Relaxed structures from a DFT study of an O vacancy near the interface of SiO2 on Si(001) (model 2)

They can include metastable forms and reference structures, such as a clean host or a free molecule. Learned potentials proposed many of the starting structures, and made any amorphous part.

A reaction's end (H8O84Si167), relaxed in HSE06:
259
Lattice="12.1738 0 0 0 12.1738 0 0.0833 -0.0539 29.9199" pbc="T T T"
H 12.085 8.166 0.068
Si 9.034 6.948 0.237
Si 7.019 10.751 0.555
Si 4.09 5.259 0.694
O 7.823 7.932 0.696
Si 0.926 0.412 0.833
O 8.584 5.577 0.962
Si 10.038 3.016 1.113
O 3.876 6.809 1.093
Si 11.133 7.755 1.113
H 3.517 1.233 1.178
Si 12.171 4.104 1.241
O 2.037 11.436 1.17
Si 4.904 1.761 1.25
Si 10.904 11.646 1.281
O 2.977 9.11 1.908
Si 7.3 8.854 1.964
Si 6.146 0.056 2.231
Si 1.12 2.344 2.304
Si 8.723 4.597 2.264
Si 4.732 3.765 2.387
Si 3.533 7.664 2.438
Si 9.915 1.155 2.499
Si 12.036 6.076 2.483
Si 10.983 9.659 2.484
Si 2.506 10.573 2.474
Si 5.577 8.019 3.529
Si 6.728 4.282 3.557
Si 9.02 9.202 3.636
Si 4.348 11.505 3.628
Si 7.924 0.67 3.651
Si 2.946 3.013 3.687
Si 1.781 6.688 3.716
Si 10.262 5.469 3.843
Si 0.626 10.231 3.841
Si 11.64 1.823 3.884
Si 6.122 6.141 4.91
Si 3.671 1.175 4.981
Si 7.301 2.487 5.003
Si 4.931 9.73 5.033
Si 8.485 11.007 5.032
Si 2.382 4.848 5.055
Si 9.628 7.365 5.057
Si 0.04 12.117 5.137
Si 10.966 3.665 5.168
Si 1.212 8.441 5.18
Si 4.281 5.492 6.311
Si 1.888 0.575 6.421
Si 5.479 1.842 6.355
Si 9.107 3.045 6.432
Si 7.848 6.72 6.415
Si 11.49 7.903 6.441
Si 3.093 9.11 6.411
Si 6.697 10.376 6.415
Si 10.328 11.554 6.412
Si 0.611 4.284 6.492
Si 6.087 0.028 7.744
Si 4.875 3.673 7.715
Si 3.672 7.286 7.743
Si 9.732 1.207 7.767
Si 1.245 2.41 7.77
Si 8.496 4.887 7.765
Si 12.135 6.105 7.818
Si 7.275 8.55 7.775
Si 10.931 9.745 7.788
Si 2.476 10.935 7.78
Si 7.913 0.599 9.111
Si 11.581 1.792 9.117
Si 3.062 3.051 9.112
Si 6.682 4.263 9.118
Si 1.826 6.733 9.116
Si 5.456 7.936 9.124
Si 9.103 9.144 9.132
Si 0.615 10.351 9.119
Si 4.285 11.592 9.124
Si 10.313 5.479 9.152
Si 2.438 4.892 10.441
Si 3.655 1.221 10.495
Si 7.274 2.403 10.458
Si 10.94 3.616 10.453
Si 6.098 6.119 10.456
Si 9.725 7.337 10.486
Si 1.223 8.552 10.503
Si 4.87 9.775 10.484
Si 8.526 10.973 10.499
Si 12.19 12.152 10.514
Si 9.109 2.97 11.789
Si 0.6 4.271 11.769
Si 4.275 5.503 11.789
Si 7.903 6.75 11.833
Si 11.542 7.961 11.849
Si 6.692 10.387 11.838
Si 1.847 0.587 11.882
Si 5.47 1.813 11.866
Si 3.045 9.21 11.854
Si 10.364 11.533 11.883
Si 8.485 4.833 13.048
Si 1.237 2.474 13.133
Si 12.125 6.086 13.11
Si 3.706 7.357 13.108
Si 9.711 1.176 13.214
Si 4.886 3.69 13.162
Si 7.366 8.619 13.207
Si 10.988 9.744 13.325
Si 2.425 10.956 13.344
Si 6.015 12.142 13.254
Si 1.82 6.766 14.33
Si 10.257 5.414 14.41
Si 11.588 1.869 14.464
Si 3.064 3.085 14.488
Si 6.74 4.275 14.495
Si 5.532 7.977 14.484
Si 7.858 0.526 14.57
Si 9.152 9.166 14.701
Si 4.25 11.523 14.748
Si 0.605 10.365 14.776
Si 2.489 5.023 15.679
Si 7.372 2.442 15.819
Si 10.959 3.673 15.825
Si 6.381 6.216 15.771
Si 9.438 7.086 15.83
Si 3.638 1.324 15.938
Si 12.158 0.196 15.988
Si 1.17 8.333 15.951
Si 4.865 9.578 16.09
Si 8.492 10.995 16.119
O 7.899 6.647 16.403
Si 0.483 4.831 16.968
Si 4.237 6.062 16.952
Si 11.608 7.039 17.043
Si 10.103 0.287 17.18
Si 5.536 1.994 17.176
Si 9.311 2.575 17.159
Si 1.726 1.151 17.302
Si 3.222 8.227 17.26
Si 6.76 9.977 17.507
O 5.247 3.329 18.052
O 5.995 0.855 18.236
H 2.083 0.159 18.344
Si 1.372 3.278 18.468
Si 4.271 4.473 18.637
O 11.519 7.663 18.558
O 8.953 3.172 18.652
O 10.397 10.04 18.8
O 3.004 8.5 18.874
O 2.832 3.807 18.982
Si 5.99 11.606 18.984
O 8.98 7.906 19.282
Si 7.409 8.428 19.295
Si 10.594 11.585 19.269
H 9.652 5.728 19.431
Si 10.473 8.553 19.386
O 10.461 5.217 19.525
O 6.403 7.148 19.489
O 4.502 11.353 19.581
O 0.495 3.04 19.803
O 12.108 11.812 19.827
O 4.937 4.99 20.016
H 10.944 5.669 20.227
Si 8.911 3.067 20.267
O 6.987 11.635 20.255
Si 2.998 8.315 20.482
H 7.271 9.223 20.531
O 9.595 11.894 20.505
O 7.956 1.817 20.64
Si 5.478 6.388 20.603
O 2.366 0.027 20.82
O 10.332 2.664 20.909
O 4.186 7.31 20.949
O 11.096 8.669 20.866
Si 8.155 0.265 21.014
O 8.249 4.353 21.012
O 1.53 7.838 20.978
Si 3.676 11.261 20.961
Si 0.789 -0.022 21.165
Si 11.905 2.761 21.183
O 3.248 9.73 21.196
Si 0.089 7.926 21.704
O 0.288 1.375 21.785
O 11.713 6.405 21.823
O 6.379 5.977 21.89
O 4.582 11.694 22.218
O 12.171 3.886 22.292
Si 7.337 4.728 22.304
O 0.606 11.01 22.265
H 8.057 0.038 22.456
O 6.512 3.409 22.754
Si 11.966 5.309 22.982
O 0.13 8.66 23.148
Si 12.212 10.233 23.54
O 8.23 5.164 23.588
O 1.124 5.772 23.738
Si 4.608 -0.021 23.761
O 4.963 1.544 23.769
O 10.696 10.74 23.795
O 10.773 5.357 24.046
Si 6.086 2.633 24.105
O 3.153 11.886 24.41
Si 9.403 4.786 24.641
O 5.717 11.371 24.618
O 7.336 1.882 24.823
O 9.574 3.179 24.77
O 0.958 10.513 24.845
O 8.204 10.614 24.802
O 3.21 5.221 25.032
O 5.587 6.336 24.97
O 6.317 8.86 24.974
Si 9.718 11.092 25.035
O 5.447 3.723 25.098
O 9.645 0.534 25.225
Si 1.629 5.404 25.213
Si 6.721 10.372 25.365
Si 8.832 1.918 25.451
Si 4.718 5.084 25.512
Si 2.372 10.982 25.485
O 0.947 3.986 25.642
Si 6.018 7.585 25.899
O 3.274 9.708 25.902
O 9.155 5.458 26.093
O 1.256 6.626 26.209
O 10.313 10.194 26.235
O 2.886 2.462 26.559
Si 1.358 2.916 26.794
O 7.335 7.23 26.762
O 0.426 1.569 26.856
O 4.815 7.899 26.926
O 2.124 11.777 26.865
O 8.757 2.212 27.035
O 6.646 10.538 26.992
O 4.711 5.147 27.126
H 3.597 2.621 27.185
Si 8.24 6.014 27.306
Si 3.703 8.994 27.297
O 12.002 8.508 27.511
Si 1.069 7.433 27.602
Si 11.119 9.883 27.587
Si 0.891 0.235 27.685
O 7.275 4.796 27.786
O 2.403 8.293 27.946
O 12.005 11.209 27.87
O 5.393 2.907 28.108
O 1.151 3.697 28.175
Si 5.739 4.496 28.17
O 5.47 0.282 28.292
O 4.405 10.038 28.329
Si 5.813 10.86 28.372
O 9.28 0.163 28.531
Si 8.854 1.722 28.554
O 9.112 6.581 28.551
O 0.891 6.281 28.741
O 9.994 9.799 28.772
Si 5.833 1.662 29.062
O 1.272 0.731 29.181
O 7.427 1.806 29.297
Si 1.286 4.799 29.324
O 9.834 2.663 29.426
O 5.456 5.122 29.62
Si 9.386 11.099 29.606
O 2.845 4.752 29.807

A reaction's end (H8O84Si167), relaxed in HSE06:
259
Lattice="12.1738 0 0 0 12.1738 0 0.0833 -0.0539 29.9199" pbc="T T T"
H 12.087 8.147 0.068
Si 9.038 6.927 0.231
Si 7.022 10.729 0.548
Si 4.104 5.239 0.678
O 7.825 7.907 0.691
Si 0.928 0.388 0.824
O 8.589 5.553 0.953
Si 10.049 2.994 1.108
O 3.888 6.786 1.086
Si 11.136 7.732 1.111
H 3.52 1.214 1.161
Si 4.907 1.74 1.238
Si 0.009 4.084 1.229
O 2.039 11.412 1.163
Si 10.906 11.622 1.275
O 2.983 9.084 1.902
Si 7.302 8.829 1.959
Si 6.147 0.034 2.222
Si 1.125 2.321 2.297
Si 8.729 4.572 2.255
Si 4.737 3.744 2.376
Si 3.539 7.637 2.431
Si 9.918 1.131 2.493
Si 12.04 6.051 2.478
Si 10.985 9.634 2.481
Si 2.509 10.546 2.466
Si 5.582 7.99 3.526
Si 7.926 0.643 3.645
Si 6.733 4.254 3.55
Si 9.022 9.173 3.632
Si 4.352 11.478 3.622
Si 2.952 2.988 3.678
Si 1.788 6.658 3.709
Si 10.267 5.441 3.837
Si 0.631 10.2 3.835
Si 11.644 1.797 3.877
Si 6.125 6.109 4.908
Si 3.675 1.147 4.975
Si 7.303 2.458 4.999
Si 4.933 9.7 5.029
Si 8.485 10.977 5.026
Si 2.387 4.818 5.052
Si 9.63 7.334 5.053
Si 0.044 12.088 5.126
Si 10.969 3.636 5.164
Si 1.216 8.409 5.175
Si 4.285 5.457 6.312
Si 1.889 0.545 6.412
Si 5.482 1.809 6.354
Si 9.108 3.014 6.429
Si 7.852 6.687 6.414
Si 11.495 7.866 6.436
Si 3.097 9.072 6.408
Si 6.699 10.342 6.413
Si 10.334 11.518 6.4
Si 0.615 4.251 6.488
Si 6.09 -0.007 7.742
Si 4.878 3.635 7.72
Si 3.675 7.248 7.748
Si 9.741 1.171 7.754
Si 1.25 2.377 7.768
Si 8.496 4.853 7.767
Si 12.138 6.068 7.818
Si 7.275 8.515 7.776
Si 10.932 9.709 7.778
Si 2.472 10.9 7.767
Si 7.928 0.558 9.099
Si 11.584 1.755 9.111
Si 3.064 3.011 9.118
Si 6.685 4.226 9.126
Si 1.828 6.691 9.121
Si 5.459 7.895 9.134
Si 9.107 9.104 9.128
Si 0.614 10.311 9.108
Si 4.277 11.551 9.111
Si 10.316 5.438 9.154
Si 7.304 2.359 10.449
Si 3.659 1.173 10.494
Si 10.944 3.573 10.456
Si 2.438 4.848 10.455
Si 6.093 6.076 10.476
Si 9.723 7.295 10.484
Si 1.217 8.514 10.499
Si 4.852 9.74 10.479
Si 8.531 10.933 10.493
Si 12.192 12.112 10.501
Si 5.503 1.749 11.834
Si 9.124 2.93 11.809
Si 0.598 4.218 11.782
Si 4.266 5.46 11.816
Si 7.91 6.704 11.845
Si 11.539 7.917 11.846
Si 6.68 10.357 11.814
Si 1.847 0.529 11.878
Si 3.03 9.167 11.859
Si 10.372 11.496 11.876
Si 1.245 2.409 13.136
Si 4.935 3.612 13.125
Si 8.51 4.794 13.079
Si 12.114 6.041 13.113
Si 3.658 7.317 13.135
Si 9.734 1.128 13.231
Si 7.315 8.587 13.176
Si 10.977 9.702 13.312
Si 6.039 12.102 13.255
Si 2.41 10.906 13.36
Si 3.128 2.972 14.431
Si 1.779 6.69 14.378
Si 11.616 1.796 14.5
Si 6.746 4.236 14.499
Si 10.276 5.403 14.456
Si 5.494 7.944 14.484
Si 7.879 0.501 14.592
Si 9.087 9.179 14.636
Si 4.265 11.472 14.734
Si 0.583 10.282 14.794
Si 2.631 4.915 15.589
Si 7.431 2.432 15.836
Si 11.017 3.637 15.831
Si 6.323 6.175 15.766
Si 9.326 7.118 15.751
Si 3.68 1.254 15.945
Si 12.15 0.101 16.044
Si 1.102 8.241 16.015
Si 4.84 9.543 16.098
Si 8.476 10.966 16.149
O 7.83 6.646 16.368
Si 0.825 4.317 16.903
Si 4.224 5.989 16.99
Si 5.585 1.989 17.165
Si 9.379 2.592 17.193
Si 11.182 7.613 17.152
Si 10.101 0.22 17.285
Si 3.196 8.168 17.263
Si 1.846 0.769 17.364
Si 6.719 9.969 17.534
H 0.658 5.515 17.755
O 5.364 3.348 18.032
O 10.91 9.013 17.965
H 2.25 11.743 18.139
O 6.01 0.852 18.228
H 10.801 5.754 18.434
Si 1.558 2.845 18.501
O 11.195 6.625 18.483
O 9.154 3.428 18.623
Si 4.29 4.37 18.679
O 3.023 8.47 18.869
O 2.963 3.499 19.034
Si 6.036 11.633 19.025
O 8.842 7.937 19.345
Si 7.272 8.411 19.319
Si 10.18 8.855 19.414
O 6.318 7.087 19.462
Si 10.41 11.749 19.525
O 4.553 11.383 19.637
O 0.493 2.933 19.727
O 9.642 10.339 19.698
O 12.002 11.731 19.894
O 4.878 4.951 20.067
Si 8.914 3.299 20.229
O 7.093 11.796 20.248
O 7.831 2.132 20.488
Si 2.989 8.3 20.479
H 7.008 9.21 20.539
Si 5.43 6.362 20.625
O 11.231 8.573 20.579
O 9.651 0.407 20.686
O 2.317 0.048 20.758
O 10.345 3.021 20.92
Si 8.08 0.63 21.026
O 8.278 4.587 20.982
O 4.175 7.318 20.982
O 1.554 7.753 20.959
Si 3.631 11.276 20.952
Si 0.747 -0.014 21.171
Si 11.924 2.814 21.152
O 3.184 9.745 21.152
Si 0.072 7.866 21.59
O 0.186 1.381 21.749
O 11.668 6.382 21.804
O 6.322 5.999 21.932
O 0.189 3.902 22.242
O 4.507 11.693 22.231
Si 7.361 4.81 22.313
O 0.662 11.07 22.325
H 7.867 0.491 22.467
O 6.615 3.429 22.748
Si 12.007 5.303 22.939
O 12.234 8.673 23.004
Si 12.216 10.207 23.515
O 8.251 5.234 23.602
O 4.985 1.557 23.714
O 1.127 5.817 23.734
Si 4.591 -0.002 23.763
O 10.71 10.737 23.792
O 10.816 5.259 24.009
Si 6.11 2.643 24.075
O 3.145 11.911 24.44
Si 9.426 4.783 24.627
O 5.711 11.382 24.602
O 7.316 1.867 24.841
O 9.535 3.171 24.751
O 0.983 10.412 24.825
O 8.201 10.622 24.772
O 5.443 3.736 25.046
O 3.215 5.237 25.021
O 5.596 6.345 24.959
O 6.317 8.867 24.961
Si 9.719 11.085 25.021
O 9.642 0.527 25.22
Si 1.632 5.414 25.198
Si 6.719 10.382 25.344
Si 8.82 1.907 25.45
Si 4.723 5.092 25.489
Si 2.371 10.95 25.475
O 0.969 3.983 25.62
Si 6.038 7.589 25.887
O 3.31 9.702 25.891
O 9.206 5.457 26.087
O 1.254 6.621 26.212
O 10.301 10.177 26.223
O 2.896 2.439 26.559
O 7.368 7.228 26.728
O 0.437 1.566 26.843
Si 1.37 2.913 26.777
O 4.847 7.895 26.933
O 2.093 11.732 26.857
O 8.764 2.201 27.034
O 6.654 10.543 26.973
O 4.723 5.133 27.105
H 3.616 2.643 27.161
Si 8.266 6.01 27.283
Si 3.725 8.987 27.289
O 12.012 8.511 27.513
Si 1.079 7.433 27.6
Si 11.111 9.875 27.576
Si 0.879 0.226 27.673
O 7.289 4.797 27.755
O 2.419 8.29 27.932
O 11.971 11.218 27.86
O 5.413 2.9 28.091
Si 5.757 4.491 28.148
O 1.155 3.701 28.154
O 5.487 0.277 28.285
O 4.418 10.035 28.323
Si 5.826 10.855 28.359
O 9.27 0.145 28.531
O 9.121 6.57 28.544
Si 8.86 1.709 28.552
O 0.91 6.282 28.745
O 9.988 9.781 28.763
Si 5.845 1.659 29.052
O 1.269 0.711 29.172
O 7.436 1.807 29.302
Si 1.298 4.792 29.312
O 9.85 2.641 29.421
O 5.47 5.109 29.602
Si 9.385 11.079 29.602
O 2.857 4.732 29.794
